Relaxed point defects in BaTi4P6O24 (R-3)

Each is one defect in a periodic cell, named by the atoms that it adds and removes. Nearby atoms may have rearranged, and its site needn't be the most stable one. Unless it was free, the lattice is the bulk crystal's, which may come from another functional.

V in place of one Ti atom (Ba3O72P18Ti11V, charge -3, atomic moments summing to 3.7 μB), loosely relaxed in r2SCAN:
105
Lattice="0 4.7899 -7.7568 0 9.5798 7.7568 12.4445 7.1848 0" pbc="T T T"
Ba 0.018 4.822 -7.729
Ti 8.297 9.579 -7.335
O 2.943 6.182 -6.966
O 7.106 8.537 -6.26
O 7.99 11.138 -6.273
O 1.577 4.655 -5.613
O 11.561 10.691 -5.601
O 11.775 13.385 -5.586
O 5.705 7.401 -4.555
O 3.165 8.409 -4.57
O 7.706 12.906 -4.559
O 3.568 5.698 -4.548
V 0.009 4.765 -4.291
Ti 4.134 7.173 -3.479
Ti 8.314 14.36 -3.475
O 1.058 3.572 -3.198
O 0.527 6.287 -3.183
O 5.121 10.726 -3.183
O 10.866 11.661 -3.165
O 2.577 11.759 -3.184
O 4.825 5.79 -2.179
O 2.589 7.271 -2.203
O 5.006 8.466 -2.184
O 8.985 12.975 -2.194
O 6.765 14.478 -2.179
O 9.173 15.653 -2.179
P 1.196 2.78 -1.929
P 5.94 4.78 -1.905
P 1.144 6.822 -1.93
P 9.46 6.843 -1.904
P 5.325 9.936 -1.904
P 1.789 11.977 -1.906
P 10.1 11.952 -1.919
P 5.332 14.016 -1.908
P 9.486 17.125 -1.902
O 8.604 8.028 -1.462
O 6.777 10.083 -1.458
O 1.185 10.646 -1.464
O 10.937 17.273 -1.453
O 2.646 2.878 -1.44
O 0.34 8.035 -1.443
O 9.45 10.655 -1.418
O 0.261 3.215 -0.78
O 6.786 5.36 -0.759
O 1.239 5.809 -0.769
O 4.393 10.384 -0.765
O 2.641 12.559 -0.765
O 10.931 12.55 -0.76
O 5.411 12.981 -0.772
O 8.546 17.572 -0.77
Ti 0.006 9.577 -0.405
Ti 8.29 9.584 -0.398
Ba 4.108 7.187 0.001
Ba 8.312 14.341 -0.001
Ti 4.152 11.985 0.423
Ti 12.438 11.973 0.407
O 3.897 3.994 0.778
O 7.035 8.556 0.782
O 1.524 9.011 0.781
O 9.777 9.017 0.794
O 8.024 11.167 0.8
O 11.201 15.737 0.782
O 5.668 16.198 0.78
O 12.191 18.324 0.795
O 1.503 4.271 1.465
O 2.955 10.943 1.484
O 11.237 10.934 1.471
O 5.642 11.453 1.501
O 3.883 13.549 1.465
O 12.145 13.528 1.487
O 9.801 18.628 1.467
P 2.953 4.422 1.915
P 7.126 7.529 1.921
P 2.36 9.607 1.925
P 10.658 9.59 1.922
P 7.095 11.606 1.941
P 2.993 14.712 1.917
P 11.29 14.714 1.926
P 6.509 16.779 1.927
P 11.253 18.802 1.916
O 3.259 5.892 2.205
O 5.697 7.058 2.197
O 3.477 8.601 2.208
O 7.414 13.077 2.214
O 9.859 14.25 2.207
O 7.625 15.77 2.201
O 1.56 9.822 3.196
O 9.867 9.808 3.208
O 7.314 10.81 3.216
O 11.87 15.304 3.198
O 11.451 18.02 3.207
Ti 4.146 7.185 3.495
Ti 8.302 14.37 3.5
Ti 12.438 16.785 4.274
O 4.753 8.658 4.568
O 9.287 13.126 4.576
O 6.729 14.145 4.575
O 8.879 15.848 4.576
O 0.678 8.201 5.571
O 0.854 10.89 5.553
O 10.892 16.883 5.574
O 4.478 10.41 6.298
O 5.34 13.026 6.29
O 9.541 15.395 6.993
Ti 4.154 11.973 7.351

V in place of one Ti atom (Ba3O72P18Ti11V, charge -2, atomic moments summing to 2.8 μB), loosely relaxed in r2SCAN:
105
Lattice="0 4.7899 -7.7568 0 9.5798 7.7568 12.4445 7.1848 0" pbc="T T T"
Ti 8.298 9.573 -7.336
O 2.922 6.179 -6.978
O 7.114 8.518 -6.276
O 7.972 11.131 -6.279
O 1.562 4.685 -5.586
O 11.566 10.677 -5.622
O 11.75 13.385 -5.583
O 3.581 5.719 -4.564
O 5.703 7.411 -4.56
O 3.177 8.407 -4.575
O 7.712 12.91 -4.569
V 12.422 11.973 -4.294
Ti 4.135 7.176 -3.494
Ti 8.312 14.36 -3.498
O 1.034 3.582 -3.194
O 0.516 6.298 -3.166
O 5.117 10.738 -3.191
O 10.856 11.668 -3.199
O 2.593 11.759 -3.19
O 4.844 5.806 -2.2
O 2.61 7.258 -2.22
O 4.99 8.474 -2.202
O 9.003 12.994 -2.223
O 6.766 14.457 -2.197
O 9.149 15.658 -2.204
P 1.187 2.782 -1.939
P 5.946 4.783 -1.909
P 1.159 6.828 -1.929
P 9.46 6.831 -1.914
P 5.32 9.94 -1.91
P 1.795 11.984 -1.913
P 10.102 11.956 -1.935
P 5.331 14.009 -1.913
P 9.476 17.124 -1.912
O 2.643 2.86 -1.46
O 8.616 8.026 -1.481
O 6.775 10.073 -1.474
O 1.18 10.658 -1.478
O 10.931 17.256 -1.472
O 0.369 8.052 -1.447
O 9.449 10.656 -1.446
O 0.265 3.214 -0.779
O 6.791 5.362 -0.768
O 1.252 5.821 -0.762
O 4.393 10.386 -0.771
O 10.942 12.548 -0.783
O 2.645 12.562 -0.772
O 5.409 12.982 -0.775
O 8.541 17.566 -0.779
Ti 0.005 9.582 -0.42
Ti 8.294 9.582 -0.417
Ba 0.017 0.033 0.012
Ba 4.1 7.191 0.011
Ba 8.33 14.334 0.007
Ti 4.149 11.986 0.422
Ti 12.443 11.977 0.398
O 3.892 3.996 0.766
O 7.038 8.559 0.771
O 1.519 9.008 0.776
O 9.781 9.02 0.771
O 8.03 11.168 0.785
O 11.199 15.737 0.768
O 5.653 16.193 0.777
O 12.191 18.314 0.774
O 1.506 4.288 1.473
O 2.964 10.929 1.481
O 11.242 10.938 1.459
O 5.65 11.477 1.487
O 3.854 13.542 1.468
O 12.127 13.528 1.485
O 9.799 18.628 1.454
P 2.96 4.425 1.909
P 7.123 7.535 1.909
P 2.354 9.601 1.92
P 10.648 9.602 1.903
P 7.105 11.606 1.928
P 2.983 14.72 1.913
P 11.287 14.723 1.918
P 6.499 16.769 1.918
P 11.257 18.797 1.894
O 3.281 5.891 2.213
O 5.69 7.085 2.199
O 3.46 8.585 2.219
O 7.441 13.071 2.22
O 9.852 14.277 2.219
O 7.605 15.748 2.203
O 1.546 9.827 3.188
O 9.845 9.825 3.182
O 7.308 10.8 3.201
O 11.877 15.317 3.189
O 11.456 18.005 3.186
Ti 4.148 7.185 3.494
Ti 8.299 14.368 3.496
Ti 12.436 16.793 4.259
O 4.747 8.643 4.561
O 9.275 13.135 4.567
O 6.744 14.142 4.57
O 8.872 15.834 4.563
O 0.696 8.216 5.547
O 0.831 10.891 5.531
O 10.895 16.855 5.548
O 4.487 10.413 6.281
O 5.33 13.036 6.281
O 9.538 15.384 6.98
Ti 4.144 11.971 7.339

Fe in place of one Ti atom (Ba3FeO72P18Ti11, charge -2), loosely relaxed in r2SCAN:
105
Lattice="0 4.7899 -7.7568 0 9.5798 7.7568 12.4445 7.1848 0" pbc="T T T"
Ba 0.049 4.888 -7.691
Ti 8.318 9.576 -7.306
O 2.949 6.201 -6.967
O 7.156 8.5 -6.25
O 7.946 11.139 -6.272
O 11.673 10.659 -5.603
O 11.693 13.348 -5.559
O 1.563 4.764 -5.546
O 3.645 5.72 -4.569
O 3.211 8.399 -4.589
O 7.671 12.922 -4.57
O 5.735 7.409 -4.54
Fe 12.443 11.971 -4.319
Ti 4.141 7.17 -3.497
Ti 8.317 14.344 -3.504
O 1.053 3.62 -3.211
O 0.469 6.271 -3.195
O 5.083 10.728 -3.195
O 10.904 11.629 -3.215
O 2.597 11.801 -3.184
O 2.599 7.203 -2.281
O 9.039 13.003 -2.28
O 4.866 5.827 -2.189
O 4.962 8.477 -2.186
O 6.78 14.443 -2.178
O 9.132 15.661 -2.207
P 1.172 2.805 -1.981
P 1.134 6.786 -1.977
P 10.14 11.946 -1.987
P 5.953 4.791 -1.896
P 9.458 6.835 -1.91
P 5.303 9.94 -1.899
P 1.787 11.997 -1.9
P 5.343 14.008 -1.895
P 9.474 17.12 -1.902
O 2.632 2.835 -1.471
O 0.393 8.045 -1.472
O 8.609 8.031 -1.495
O 6.76 10.086 -1.487
O 1.191 10.656 -1.49
O 9.424 10.679 -1.468
O 10.937 17.245 -1.491
O 0.266 3.21 -0.791
O 6.806 5.342 -0.754
O 1.245 5.815 -0.774
O 4.381 10.405 -0.766
O 10.933 12.541 -0.795
O 2.645 12.565 -0.761
O 5.405 12.982 -0.756
O 8.56 17.569 -0.759
Ti 0.013 9.555 -0.439
Ti 8.299 9.6 -0.435
Ba 4.002 7.178 -0.016
Ba 8.388 14.258 -0.007
Ti 4.135 11.998 0.442
Ti 12.435 11.959 0.383
O 3.891 4.031 0.749
O 7.025 8.573 0.764
O 1.539 8.983 0.774
O 9.751 9.04 0.76
O 8.01 11.183 0.785
O 11.204 15.711 0.762
O 5.645 16.222 0.781
O 12.202 18.267 0.78
O 1.51 4.291 1.483
O 2.962 10.917 1.491
O 11.247 10.915 1.458
O 5.638 11.499 1.506
O 3.821 13.54 1.47
O 12.108 13.506 1.501
O 9.832 18.686 1.462
P 2.963 4.429 1.907
P 7.096 7.548 1.897
P 2.351 9.589 1.927
P 10.638 9.584 1.905
P 7.098 11.608 1.942
P 2.98 14.743 1.93
P 11.292 14.717 1.93
P 6.507 16.759 1.922
P 11.302 18.807 1.904
O 3.282 5.896 2.241
O 5.658 7.098 2.191
O 3.462 8.579 2.245
O 7.455 13.071 2.245
O 9.847 14.292 2.248
O 7.595 15.709 2.194
O 1.538 9.809 3.193
O 9.8 9.845 3.161
O 7.292 10.8 3.213
O 11.884 15.317 3.196
O 11.453 17.979 3.186
Ti 4.146 7.188 3.513
Ti 8.297 14.373 3.51
Ti 12.43 16.809 4.273
O 4.775 8.619 4.573
O 9.254 13.143 4.579
O 6.753 14.165 4.573
O 8.877 15.831 4.557
O 0.805 10.904 5.5
O 0.689 8.227 5.567
O 10.894 16.851 5.555
O 4.49 10.412 6.271
O 5.326 13.041 6.261
O 9.521 15.386 6.977
Ti 4.128 11.982 7.323

Fe in place of one Ti atom (Ba3FeO72P18Ti11, atomic moments summing to 3.9 μB), loosely relaxed in r2SCAN:
105
Lattice="0 4.7899 -7.7568 0 9.5798 7.7568 12.4445 7.1848 0" pbc="T T T"
Ti 8.298 9.588 -7.33
O 2.91 6.159 -7.008
O 7.131 8.515 -6.282
O 7.953 11.126 -6.265
O 1.547 4.728 -5.543
O 11.617 10.686 -5.539
O 11.756 13.367 -5.531
O 3.589 5.742 -4.584
O 5.668 7.474 -4.578
O 3.112 8.386 -4.622
O 7.719 12.884 -4.522
Ti 0.018 4.803 -4.261
Ti 4.128 7.203 -3.525
Ti 8.312 14.37 -3.513
O 1 3.58 -3.214
O 0.571 6.235 -3.176
O 5.131 10.755 -3.197
O 2.606 11.733 -3.18
O 10.936 11.708 -3.169
O 4.865 5.835 -2.255
O 2.607 7.289 -2.253
O 4.966 8.49 -2.227
O 9.104 13.025 -2.156
O 6.771 14.392 -2.231
O 9.116 15.679 -2.236
P 1.168 2.767 -1.933
P 5.948 4.8 -1.928
P 1.186 6.819 -1.904
P 9.463 6.825 -1.922
P 5.333 9.943 -1.916
P 1.796 11.969 -1.904
P 10.158 11.95 -1.885
P 5.323 13.997 -1.921
P 9.472 17.134 -1.915
O 2.627 2.863 -1.496
O 0.337 8.005 -1.458
O 8.64 8.033 -1.482
O 6.794 10.048 -1.481
O 1.165 10.646 -1.48
O 10.928 17.243 -1.479
O 9.519 10.656 -1.421
O 0.224 3.192 -0.799
O 6.789 5.371 -0.78
O 1.345 5.795 -0.777
O 4.416 10.4 -0.775
O 2.646 12.537 -0.763
O 11.041 12.571 -0.751
O 5.385 12.989 -0.769
O 8.547 17.574 -0.773
Ti 8.304 9.567 -0.401
Ti 12.44 16.754 -0.422
Ba 4.121 7.153 -0.01
Ba 12.437 7.224 -0.004
Ba 8.265 14.424 0.006
Fe 0.009 4.799 0.388
Ti 4.151 11.966 0.432
O 3.82 4.004 0.727
O 7.072 8.575 0.812
O 1.499 9.013 0.775
O 9.813 8.982 0.769
O 8.045 11.152 0.779
O 11.193 15.741 0.763
O 5.632 16.221 0.77
O 12.191 18.347 0.773
O 1.414 4.248 1.485
O 2.987 10.896 1.488
O 11.213 10.946 1.489
O 5.667 11.491 1.489
O 3.817 13.522 1.484
O 12.166 13.533 1.497
O 9.812 18.688 1.475
P 2.898 4.431 1.873
P 7.123 7.536 1.94
P 2.351 9.576 1.917
P 10.658 9.604 1.899
P 7.126 11.606 1.918
P 2.986 14.73 1.899
P 11.287 14.703 1.896
P 6.479 16.788 1.914
P 11.271 18.804 1.911
O 3.245 5.884 2.209
O 5.678 7.109 2.221
O 3.438 8.541 2.223
O 7.477 13.064 2.226
O 9.839 14.289 2.209
O 7.549 15.74 2.24
O 1.548 9.81 3.194
O 9.829 9.779 3.183
O 7.328 10.79 3.196
O 11.863 15.318 3.18
O 11.469 17.992 3.189
Ti 4.132 7.174 3.509
Ti 8.305 14.369 3.503
Ti 12.436 16.754 4.235
O 4.709 8.627 4.563
O 9.278 13.166 4.57
O 6.76 14.127 4.561
O 8.856 15.832 4.556
O 0.715 8.217 5.537
O 0.812 10.889 5.512
O 10.902 16.824 5.525
O 4.516 10.433 6.255
O 5.304 13.066 6.267
O 9.53 15.381 6.974
Ti 4.137 11.982 7.304

Fe in place of one Ti atom (Ba3FeO72P18Ti11, charge +2, atomic moments summing to 2 μB), loosely relaxed in r2SCAN:
105
Lattice="0 4.7899 -7.7568 0 9.5798 7.7568 12.4445 7.1848 0" pbc="T T T"
Ti 8.291 9.582 -7.327
O 2.91 6.123 -7.011
O 7.114 8.508 -6.276
O 7.943 11.109 -6.26
O 11.805 13.42 -5.561
O 1.537 4.696 -5.542
O 11.6 10.667 -5.5
O 3.558 5.74 -4.577
O 5.635 7.46 -4.585
O 3.055 8.388 -4.576
O 7.812 12.897 -4.541
Ti 0.004 4.808 -4.27
Ti 4.11 7.195 -3.523
Ti 8.343 14.401 -3.535
O 0.986 3.622 -3.175
O 0.525 6.247 -3.165
O 5.156 10.77 -3.205
O 2.623 11.701 -3.176
O 10.927 11.726 -3.187
O 4.887 5.842 -2.274
O 6.778 14.394 -2.262
O 9.121 15.697 -2.252
O 2.594 7.16 -2.16
O 4.912 8.505 -2.249
O 9.122 13.072 -2.173
P 1.139 2.799 -1.906
P 5.942 4.786 -1.941
P 1.138 6.79 -1.885
P 9.451 6.81 -1.938
P 5.329 9.946 -1.934
P 1.812 11.96 -1.911
P 10.151 11.979 -1.905
P 5.33 14.012 -1.938
P 9.486 17.146 -1.917
O 8.677 8.045 -1.49
O 6.791 10.011 -1.493
O 1.162 10.647 -1.475
O 10.941 17.243 -1.476
O 2.578 2.88 -1.433
O 0.34 7.984 -1.408
O 9.506 10.69 -1.443
O 0.166 3.255 -0.757
O 6.769 5.34 -0.771
O 1.245 5.707 -0.751
O 4.432 10.416 -0.782
O 2.65 12.524 -0.758
O 11.037 12.594 -0.759
O 5.38 13.027 -0.764
O 8.566 17.575 -0.767
Ti -0.001 9.582 -0.407
Ti 8.317 9.581 -0.428
Ba 4.238 7.173 0.012
Ba 8.27 14.443 0.001
Ba 12.389 21.491 0.003
Fe -0.001 4.794 0.364
Ti 4.155 11.96 0.43
O 9.876 9.046 0.726
O 11.195 15.708 0.744
O 3.823 3.955 0.777
O 7.124 8.572 0.803
O 1.468 9.05 0.813
O 8.045 11.163 0.753
O 5.64 16.224 0.755
O 12.153 18.359 0.769
O 12.203 13.493 1.442
O 1.413 4.25 1.458
O 2.997 10.899 1.498
O 11.264 11.029 1.451
O 5.675 11.491 1.475
O 3.826 13.514 1.496
O 9.791 18.678 1.49
P 2.889 4.422 1.899
P 7.162 7.551 1.948
P 2.348 9.591 1.945
P 10.703 9.643 1.867
P 7.135 11.61 1.901
P 2.973 14.709 1.911
P 11.299 14.677 1.872
P 6.47 16.776 1.923
P 11.248 18.791 1.93
O 3.26 5.875 2.201
O 3.416 8.533 2.229
O 7.484 13.066 2.216
O 9.869 14.245 2.204
O 7.54 15.732 2.248
O 5.711 7.169 2.258
O 9.881 9.883 3.133
O 11.939 15.26 3.135
O 1.561 9.845 3.233
O 7.34 10.787 3.173
O 11.453 17.942 3.179
Ti 4.14 7.179 3.506
Ti 8.302 14.353 3.502
Ti 12.435 16.725 4.229
O 4.687 8.639 4.567
O 9.303 13.19 4.577
O 6.766 14.081 4.567
O 8.81 15.833 4.553
O 0.747 8.223 5.517
O 10.902 16.747 5.491
O 0.717 10.939 5.574
O 4.527 10.454 6.247
O 5.271 13.07 6.272
O 9.502 15.376 6.97
Ti 4.122 11.978 7.329

Fe in place of one Ti atom (Ba3FeO72P18Ti11, charge +4, atomic moments summing to 2 μB), loosely relaxed in r2SCAN:
105
Lattice="0 4.7899 -7.7568 0 9.5798 7.7568 12.4445 7.1848 0" pbc="T T T"
Ti 8.314 9.543 -7.323
O 2.925 6.145 -6.968
O 7.93 11.14 -6.308
O 7.185 8.49 -6.24
O 1.474 4.852 -5.472
O 11.781 10.672 -5.506
O 11.66 13.22 -5.49
O 5.691 7.445 -4.57
O 3.162 8.389 -4.57
O 7.752 12.926 -4.595
O 3.628 5.718 -4.539
Fe 0.001 4.788 -4.199
Ti 4.161 7.213 -3.505
Ti 8.292 14.38 -3.508
O 1.082 3.695 -3.23
O 0.397 6.265 -3.223
O 5.163 10.78 -3.207
O 10.965 11.592 -3.229
O 2.602 11.692 -3.187
O 2.564 7.153 -2.306
O 9.093 12.989 -2.309
O 4.909 5.871 -2.213
O 4.922 8.52 -2.219
O 6.759 14.391 -2.226
O 9.08 15.681 -2.22
P 9.461 6.838 -1.952
P 1.151 2.806 -1.943
P 5.951 4.791 -1.935
P 1.135 6.774 -1.939
P 5.343 9.966 -1.932
P 1.793 11.964 -1.931
P 10.155 11.962 -1.94
P 5.307 14.028 -1.921
P 9.481 17.121 -1.92
O 2.602 2.895 -1.486
O 0.348 8.004 -1.509
O 8.66 8.057 -1.491
O 6.812 10.038 -1.512
O 9.516 10.65 -1.502
O 1.148 10.655 -1.469
O 10.95 17.22 -1.508
O 0.208 3.235 -0.83
O 6.801 5.278 -0.751
O 1.218 5.752 -0.814
O 4.459 10.449 -0.773
O 2.633 12.503 -0.763
O 10.975 12.542 -0.797
O 5.335 13.073 -0.717
O 8.626 17.583 -0.73
Ti 8.312 9.626 -0.436
Ti 12.417 16.733 -0.432
Ba 0.044 0.066 0
Ba 4.063 7.192 0.001
Ba 8.336 14.314 -0.002
Ti 4.139 11.976 0.431
Ti 0.009 4.768 0.453
O 7.094 8.53 0.72
O 1.52 9.012 0.738
O 5.658 16.264 0.74
O 3.895 3.971 0.774
O 9.779 9.042 0.801
O 7.986 11.161 0.756
O 11.227 15.718 0.763
O 12.165 18.304 0.802
O 1.531 4.314 1.46
O 11.361 10.814 1.511
O 2.966 10.884 1.452
O 5.636 11.533 1.508
O 3.683 13.489 1.524
O 12.082 13.486 1.492
O 9.845 18.814 1.513
P 2.981 4.426 1.923
P 7.115 7.554 1.915
P 2.337 9.572 1.916
P 7.099 11.615 1.932
P 11.281 14.712 1.923
P 6.497 16.764 1.924
P 10.635 9.55 1.97
P 2.953 14.753 1.981
P 11.306 18.807 1.968
O 3.341 5.878 2.233
O 5.669 7.174 2.203
O 7.498 13.055 2.239
O 9.835 14.327 2.242
O 7.55 15.697 2.209
O 3.408 8.54 2.251
O 1.508 9.848 3.156
O 9.852 9.858 3.229
O 7.299 10.772 3.181
O 11.91 15.302 3.18
O 11.417 17.979 3.233
Ti 4.138 7.178 3.509
Ti 8.302 14.357 3.503
Ti 0.001 9.568 4.239
O 4.673 8.63 4.596
O 9.277 13.176 4.589
O 6.752 14.117 4.557
O 8.831 15.848 4.551
O 0.792 10.951 5.445
O 0.741 8.241 5.524
O 10.914 16.788 5.536
O 4.493 10.469 6.25
O 5.286 13.062 6.256
O 9.467 15.444 6.996
Ti 4.128 12.009 7.334

Fe in place of one Ti atom (Ba3FeO72P18Ti11, charge +1, atomic moments summing to 2.9 μB), loosely relaxed in r2SCAN:
105
Lattice="0 4.7899 -7.7568 0 9.5798 7.7568 12.4445 7.1848 0" pbc="T T T"
Ti 8.285 9.577 -7.327
O 2.897 6.142 -7.005
O 7.115 8.508 -6.276
O 7.957 11.117 -6.261
O 11.8 13.417 -5.56
O 1.536 4.704 -5.536
O 11.6 10.668 -5.505
O 3.564 5.735 -4.578
O 5.643 7.462 -4.581
O 3.064 8.385 -4.583
O 7.801 12.9 -4.537
Ti 0.006 4.804 -4.275
Ti 4.12 7.185 -3.528
Ti 8.33 14.408 -3.531
O 0.984 3.62 -3.175
O 0.522 6.245 -3.166
O 5.147 10.765 -3.203
O 2.621 11.712 -3.181
O 10.923 11.725 -3.188
O 4.884 5.84 -2.269
O 6.777 14.399 -2.261
O 9.128 15.691 -2.251
O 2.59 7.163 -2.163
O 4.908 8.501 -2.245
O 9.119 13.069 -2.168
P 1.15 2.8 -1.905
P 5.945 4.788 -1.928
P 1.134 6.793 -1.887
P 9.459 6.808 -1.929
P 5.316 9.945 -1.928
P 1.813 11.965 -1.912
P 10.149 11.975 -1.905
P 5.329 14.007 -1.93
P 9.482 17.145 -1.913
O 8.675 8.041 -1.488
O 6.78 10.009 -1.488
O 1.164 10.652 -1.477
O 10.936 17.247 -1.47
O 2.588 2.886 -1.44
O 0.336 7.986 -1.414
O 9.501 10.687 -1.447
O 0.173 3.248 -0.756
O 6.781 5.363 -0.776
O 1.246 5.709 -0.753
O 4.412 10.41 -0.782
O 2.647 12.541 -0.765
O 11.037 12.589 -0.759
O 5.397 13.004 -0.774
O 8.546 17.568 -0.775
Ti 0.002 9.593 -0.409
Ti 8.302 9.578 -0.429
Ba 4.238 7.168 0.017
Ba 8.249 14.454 0.022
Ba 12.407 21.489 0.009
Fe 0.003 4.792 0.365
Ti 4.157 11.972 0.431
O 9.875 9.04 0.72
O 11.193 15.709 0.74
O 3.831 3.969 0.769
O 7.116 8.575 0.808
O 1.473 9.036 0.805
O 8.05 11.159 0.758
O 5.632 16.204 0.771
O 12.175 18.356 0.778
O 12.204 13.494 1.445
O 1.416 4.25 1.459
O 2.993 10.901 1.495
O 11.263 11.024 1.451
O 5.673 11.487 1.474
O 3.815 13.514 1.492
O 9.796 18.676 1.484
P 2.898 4.423 1.894
P 7.164 7.547 1.948
P 2.35 9.59 1.933
P 10.697 9.639 1.864
P 7.131 11.612 1.896
P 2.974 14.715 1.902
P 11.292 14.677 1.867
P 6.473 16.778 1.919
P 11.25 18.789 1.923
O 3.257 5.878 2.205
O 3.423 8.537 2.225
O 7.478 13.068 2.214
O 9.865 14.24 2.199
O 5.714 7.156 2.256
O 7.546 15.738 2.254
O 9.872 9.878 3.128
O 11.926 15.264 3.133
O 1.557 9.835 3.224
O 7.336 10.793 3.175
O 11.453 17.951 3.182
Ti 4.143 7.184 3.508
Ti 8.295 14.357 3.506
Ti 12.435 16.728 4.224
O 4.696 8.638 4.564
O 9.298 13.184 4.575
O 6.764 14.09 4.57
O 8.828 15.829 4.556
O 0.74 8.223 5.514
O 10.908 16.763 5.5
O 0.732 10.939 5.571
O 4.524 10.446 6.252
O 5.277 13.07 6.276
O 9.519 15.372 6.975
Ti 4.141 11.966 7.329
